Relaxed surfaces of Sr6CdHfB6O18 (R-3)

Miller indices refer to the conventional cell with roughly a = 12.1 Å, c = 9.3 Å. A slab's termination, or an adsorbate's site, needn't be the most stable one. Unless it was free, the lattice is the bulk crystal's, which may come from another functional.

A (11-20) slab (12 B, 2 Cd, 2 Hf, 36 O and 12 Sr atoms), relaxed in r2SCAN with the first 22 atoms held:
64
Lattice="7.7135 0 0 3.7524 8.5294 0 0 0 27.8824" pbc="T T F"
O 2.546 2.766 12.128
O 9.597 7.791 12.079
B 2.194 1.441 12.441
O 5.852 2.736 12.392
O 3.186 0.516 12.56
O 9.604 5.462 12.559
O 0.876 1.176 12.705
B 9.998 6.769 12.899
Sr 4.359 4.658 13.32
O 6.529 5.832 13.815
Sr 5.367 0.82 13.95
Sr 8.079 3.444 13.933
O 10.67 6.962 14.068
Sr 5.126 8.137 14.563
B 7.2 6.025 14.983
O 4.857 3.089 15.178
O 2.547 3.749 15.322
O 7.595 7.332 15.323
B 3.539 2.823 15.442
O 7.595 1.528 15.491
O 3.187 1.499 15.755
O 7.601 5.004 15.804
O 0.757 1.581 7.73
Sr 4.906 7.645 8.061
Sr 7.312 3.836 8.631
B 1.439 1.721 8.883
O 10.547 7.43 9.046
O 5.627 5.57 9.205
O 1.857 2.989 9.293
B 9.239 7.108 9.287
O 8.196 7.964 9.346
O 8.944 5.732 9.585
O 1.779 0.669 9.718
O 6.569 2.129 10.19
B 4.794 5.523 10.298
Sr 4.168 1.608 10.395
O 3.985 4.408 10.521
Hf 1.986 4.303 10.832
Cd 7.616 0.037 10.917
B 6.676 2.91 11.322
O 7.626 3.945 11.29
O 4.804 6.482 11.286
Sr 7.252 6.745 11.427
Sr 9.947 6.049 16.455
O 5.82 0.32 16.592
B 6.77 1.355 16.56
O 4.681 6.312 16.596
Cd 5.83 4.228 16.966
Hf 7.5 8.491 17.051
O 5.501 8.386 17.361
Sr 1.565 2.657 17.487
B 4.692 7.271 17.584
O 6.877 2.136 17.692
O 3.954 3.596 18.164
O 8.254 7.062 18.297
O 9.002 4.83 18.537
O 3.876 1.275 18.589
B 7.959 5.686 18.595
O 3.858 7.224 18.678
O 6.651 5.364 18.836
B 4.294 2.543 18.999
Sr 6.135 0.429 19.251
Sr 4.579 5.149 19.821
O 4.976 2.683 20.152

A (02-21) slab (18 B, 3 Cd, 3 Hf, 54 O and 18 Sr atoms), relaxed in r2SCAN with the first 36 atoms held:
96
Lattice="9.4043 0 0 -1.4533 9.2914 0 0 0 29.1972" pbc="T T F"
O 4.158 6.127 12.126
O 8.406 2.427 12.304
B 3.152 2.698 12.289
O 6.272 5.077 12.406
B 5.681 9.185 12.673
Cd 6.155 2.78 12.826
B 5.177 5.667 12.979
O 6.039 0.484 13.247
O 3.904 3.134 13.349
B -0.246 2.862 13.363
O 6.7 8.725 13.526
O 0.017 4.176 13.609
Sr 2.388 5.197 13.949
Sr 7.888 6.14 13.962
O 2.328 8.04 14.123
O 0.366 1.892 14.176
O 0.017 8.601 14.207
O 5.069 5.916 14.314
B 1.07 7.735 14.549
Sr 3.104 1.357 14.885
O 6.853 3.008 15.046
Hf 9.233 0.147 15.128
O 0.756 6.577 15.211
Sr 4.505 8.228 15.372
B 6.538 1.849 15.707
O 2.539 3.668 15.942
O 7.592 0.983 16.049
O 5.281 1.544 16.133
O 7.243 7.693 16.08
Sr -0.279 3.445 16.295
Sr 5.22 4.387 16.307
O 7.592 5.408 16.648
O 0.909 0.859 16.73
O 3.704 6.45 16.908
B 7.854 6.722 16.893
O 1.57 9.101 17.01
O 1.388 0.774 7.859
Cd -0.122 7.969 7.867
O 2.107 7.204 7.994
O 0.115 5.921 8.199
B 1.461 5.949 8.302
B 0.357 0.778 8.772
O 2.147 4.883 8.802
B 3.058 7.93 8.773
O 7.441 8.968 8.839
O 3.195 9.268 8.762
Sr 6.974 1.112 9.414
Sr 3.001 1.727 9.456
O 0.27 1.778 9.705
O 7.097 3.673 9.655
O 4.926 4.616 9.741
O 3.815 7.175 9.651
B 5.801 3.58 10.024
Sr 6.391 6.684 10.258
Sr -0.135 4.111 10.546
Hf 3.216 5.344 10.468
O 0.757 8.368 10.488
O 5.286 2.425 10.603
B 0.443 7.151 11.032
O 1.485 6.244 11.287
O 5.776 8.905 11.346
O 2.566 3.63 11.412
O -0.834 6.812 11.412
Sr 2.974 8.618 11.742
Sr 0.496 0.318 11.771
O 2.857 1.376 12.089
B 2.473 3.864 17.295
Cd 1.475 6.767 17.435
B 1.929 0.397 17.587
O 1.343 4.459 17.835
O -0.761 7.156 17.928
B 4.446 6.879 17.967
O 3.452 3.379 18.158
O 4.725 8.197 18.184
Sr 4.674 0.981 18.431
Sr 7.042 9.25 18.493
O 5.061 5.913 18.763
O 1.823 0.659 18.938
O 8.441 2.681 18.991
O 6.135 3.293 18.978
B 7.138 2.363 19.312
Sr 7.654 5.49 19.598
O 2.207 7.045 19.654
O 6.754 1.157 19.809
Sr 1.289 3.067 19.807
Hf 4.607 4.301 19.98
B 1.823 5.864 20.248
O 7.322 7.845 20.419
O 2.771 4.908 20.579
O 0.51 5.602 20.552
Sr 0.225 8.11 20.62
Sr 5.011 7.648 20.781
O 3.985 2.348 20.898
O 5.681 5.196 21.23
B 4.257 1.203 21.377
O 4.361 0.006 21.717

A (01-12) slab (18 B, 3 Cd, 3 Hf, 54 O and 18 Sr atoms), relaxed in r2SCAN with the first 34 atoms held:
96
Lattice="7.7135 0 0 0 12.229 0 0 0 27.9472" pbc="T T F"
O 0.753 6.741 11.718
O 0.81 11.603 11.965
B 6.037 10.214 12.213
Sr 3.277 11.616 12.228
O 7.623 4.607 12.445
O 6.709 9.045 12.406
B 5.311 1.557 12.532
O 4.318 4.871 12.475
B 0.771 5.656 12.555
O 6.629 1.821 12.798
O 3.633 7.79 12.776
Sr 2.137 3.066 13.153
O 5.636 11.034 13.235
O 4.319 1.676 13.458
O 1.662 5.683 13.644
Sr 1.165 8.55 13.581
Cd 7.505 0 13.974
Hf 3.648 6.115 13.974
O 5.634 6.546 14.304
Sr 6.131 3.679 14.366
O 2.977 10.553 14.489
O 1.66 1.195 14.712
Sr 5.159 9.163 14.794
O 0.667 10.408 15.149
O 3.663 4.439 15.171
B 6.525 6.573 15.392
B 1.985 10.672 15.415
O 0.587 3.184 15.541
O 2.978 7.358 15.472
O 7.386 7.622 15.502
Sr 4.019 0.613 15.719
B 1.259 2.015 15.734
O 6.486 0.626 15.982
O 6.543 5.488 16.229
O 0.049 5.576 7.489
Sr 5.588 4.249 7.899
B 0.995 4.622 7.999
O 2.331 4.881 8.038
O 5.868 6.845 8.024
B 7.21 6.697 8.183
Sr 4.186 8.528 8.235
O 4.69 10.927 8.241
O 2.395 10.186 8.434
O 0.406 3.504 8.514
O 5.211 1.889 8.61
B 3.354 11.077 8.722
O 0.257 7.425 9.047
Sr 2.676 2.326 9.281
Hf 5.437 0.175 9.569
O 3.255 12.127 9.621
Cd 1.983 6.187 9.894
O 7.472 0.341 10.009
Sr 0.517 9.848 10.082
O 5.108 4.595 10.249
O 3.713 7.556 10.405
Sr 7.014 2.926 10.647
O 2.775 4.218 10.842
O 5.67 10.577 10.894
B 0.651 0.435 11.111
B 4.069 4.544 11.137
O 4.937 1.259 11.229
O 1.383 1.592 11.242
Sr 6.011 6.792 11.427
B 3.247 8.261 11.509
O 2.437 9.327 11.46
B 4.049 3.968 16.438
O 4.859 2.902 16.487
Sr 1.285 5.437 16.52
O 5.913 10.637 16.705
O 2.359 10.97 16.718
B 3.227 7.685 16.811
B 6.645 11.794 16.836
O 1.626 1.652 17.053
O 4.521 8.011 17.105
Sr 0.282 9.303 17.3
O 3.583 4.673 17.542
O 2.188 7.634 17.698
Sr 6.779 2.381 17.865
O 7.538 11.888 17.938
Cd 5.313 6.042 18.053
O 4.041 0.102 18.326
Hf 1.859 12.054 18.378
Sr 4.62 9.903 18.667
O 7.039 4.804 18.9
B 3.942 1.152 19.226
O 2.085 10.34 19.337
O 6.89 8.725 19.433
O 4.901 2.043 19.513
O 2.606 1.302 19.706
Sr 3.11 3.701 19.712
B 0.086 5.532 19.764
O 1.428 5.384 19.923
O 4.965 7.348 19.909
B 6.301 7.607 19.948
Sr 1.708 7.98 20.048
O 7.247 6.653 20.458

A (10-11) slab (12 B, 2 Cd, 2 Hf, 36 O and 12 Sr atoms), relaxed in r2SCAN with the first 23 atoms held:
64
Lattice="7.7135 0 0 -1.9805 7.4549 0 0 0 28.847" pbc="T T F"
O 3.634 1.975 12.125
O 6.939 1.742 12.252
B 2.772 1.051 12.635
Sr 4.118 4.349 12.805
B -0.422 2.756 13.159
O 0.896 3.125 13.226
Sr 0.398 5.546 13.45
O 5.643 6.63 13.675
O 2.79 0.641 13.942
O 6.299 3.384 13.85
Sr 5.258 0.803 14.151
O 2.568 5.812 14.696
B -1.676 7.099 14.94
Cd 1.772 2.304 15.232
O 3.64 3.707 15.154
O -0.097 0.901 15.309
B 3.239 4.964 15.523
O -1.005 6.251 15.768
Sr 5.999 3.805 16.313
O 0.753 3.967 16.521
O 4.958 1.224 16.614
O 3.633 5.433 16.789
Sr 1.165 6.517 17.014
O 2.897 3.744 7.365
O 6.262 0.85 7.932
B 2.861 2.649 7.98
O 5.854 6.459 8.028
Cd 4.061 5.359 8.271
B 7.257 0.193 8.474
O 2.803 1.643 8.744
Sr 0.155 6.382 9.34
O 2.581 6.469 9.538
O -0.628 3.839 9.737
O 0.027 0.568 9.802
Sr 5.235 1.615 9.92
O 4.701 4.057 10.106
B 6.016 4.408 10.321
Sr 1.346 2.79 10.703
B 2.709 6.091 10.851
O 6.256 5.44 11.255
O 1.932 5.136 11.42
O 3.641 6.781 11.642
Hf 5.623 7.323 11.726
O 1.9 0.386 11.755
O 2.655 1.48 17.276
B 3.979 1.855 17.31
Sr 7.138 0.266 17.712
B 0.754 3.612 17.842
O 4.321 2.875 18.218
O -0.067 2.67 18.382
O 1.606 4.324 18.694
Hf 3.652 4.779 18.795
O 5.648 5.3 18.869
O 3.025 6.703 19.186
O -0.288 6.852 19.271
Sr 2.198 1.831 19.71
B -1.038 5.784 19.704
B 5.296 0.294 20.105
O 6.552 0.765 20.161
Sr 5.799 3.025 20.385
O 3.43 4.091 20.624
O 4.223 0.778 20.817
O -0.75 5.1 20.854
Sr 1.488 5.789 20.936

A (11-20) slab (18 B, 3 Cd, 3 Hf, 54 O and 18 Sr atoms), relaxed in r2SCAN with the first 38 atoms held:
96
Lattice="7.7135 0 0 3.7524 8.5294 0 0 0 33.9969" pbc="T T F"
Sr 4.359 4.658 13.32
O 6.529 5.832 13.815
Sr 5.367 0.82 13.95
Sr 8.079 3.444 13.933
O 10.67 6.962 14.068
Sr 5.126 8.137 14.563
B 7.2 6.025 14.983
O 4.857 3.089 15.178
O 2.547 3.749 15.322
O 7.595 7.332 15.323
B 3.539 2.823 15.442
O 7.595 1.528 15.491
O 3.187 1.499 15.755
O 7.601 5.004 15.804
Sr 9.96 6.01 16.385
O 4.715 6.274 16.372
B 6.733 1.418 16.54
O 5.843 0.33 16.567
Hf 3.857 0 16.998
Cd 5.733 4.265 16.998
O 5.623 8.199 17.43
B 4.732 7.111 17.457
O 6.751 2.256 17.625
Sr 1.506 2.519 17.612
O 3.864 3.526 18.193
O 8.279 7.031 18.242
O 3.871 7.001 18.506
B 7.927 5.706 18.555
O 3.871 1.198 18.674
O 8.919 4.78 18.675
O 6.609 5.44 18.819
B 4.265 2.504 19.013
Sr 6.339 0.393 19.434
O 0.796 1.567 19.929
Sr 6.098 7.709 20.047
Sr 3.387 5.085 20.064
O 4.937 2.698 20.182
Sr 7.107 3.872 20.677
O 0.721 1.549 7.749
Sr 4.884 7.606 8.074
Sr 7.282 3.785 8.641
B 1.415 1.685 8.894
O 10.515 7.415 9.049
O 5.586 5.508 9.179
O 1.847 2.95 9.302
B 9.209 7.082 9.289
O 8.163 7.934 9.355
O 8.928 5.704 9.583
O 1.751 0.632 9.729
O 6.525 2.106 10.234
B 4.772 5.463 10.287
Sr 4.122 1.574 10.416
O 3.979 4.339 10.536
Hf 1.97 4.277 10.83
Cd 7.567 0 10.914
O 7.614 3.942 11.269
O 4.781 6.437 11.259
B 6.67 2.902 11.35
Sr 7.222 6.722 11.436
O 9.539 7.783 12.111
O 2.452 2.742 12.172
B 2.108 1.417 12.449
O 5.9 2.756 12.46
O 9.647 5.45 12.538
O 3.117 0.496 12.563
O 0.793 1.118 12.694
B 9.982 6.755 12.909
B 1.484 1.774 21.088
O 10.673 7.412 21.303
O 8.349 8.034 21.434
O 1.819 3.08 21.459
O 5.566 5.773 21.537
B 9.357 7.112 21.548
O 9.013 5.787 21.825
O 1.927 0.746 21.885
Sr 4.244 1.807 22.561
B 4.796 5.627 22.647
O 6.685 2.092 22.738
O 3.852 4.588 22.727
Cd 0.146 0 23.083
Hf 9.496 4.252 23.167
O 7.487 4.191 23.461
Sr 7.344 6.956 23.581
B 6.693 3.066 23.71
O 4.941 6.424 23.763
O 9.715 7.897 24.268
O 2.538 2.825 24.414
O 3.303 0.596 24.642
B 2.256 1.447 24.708
O 9.618 5.58 24.695
O 5.88 3.022 24.818
O 0.951 1.114 24.948
B 10.051 6.845 25.102
Sr 4.184 4.744 25.355
Sr 6.582 0.923 25.922
O 10.745 6.98 26.248
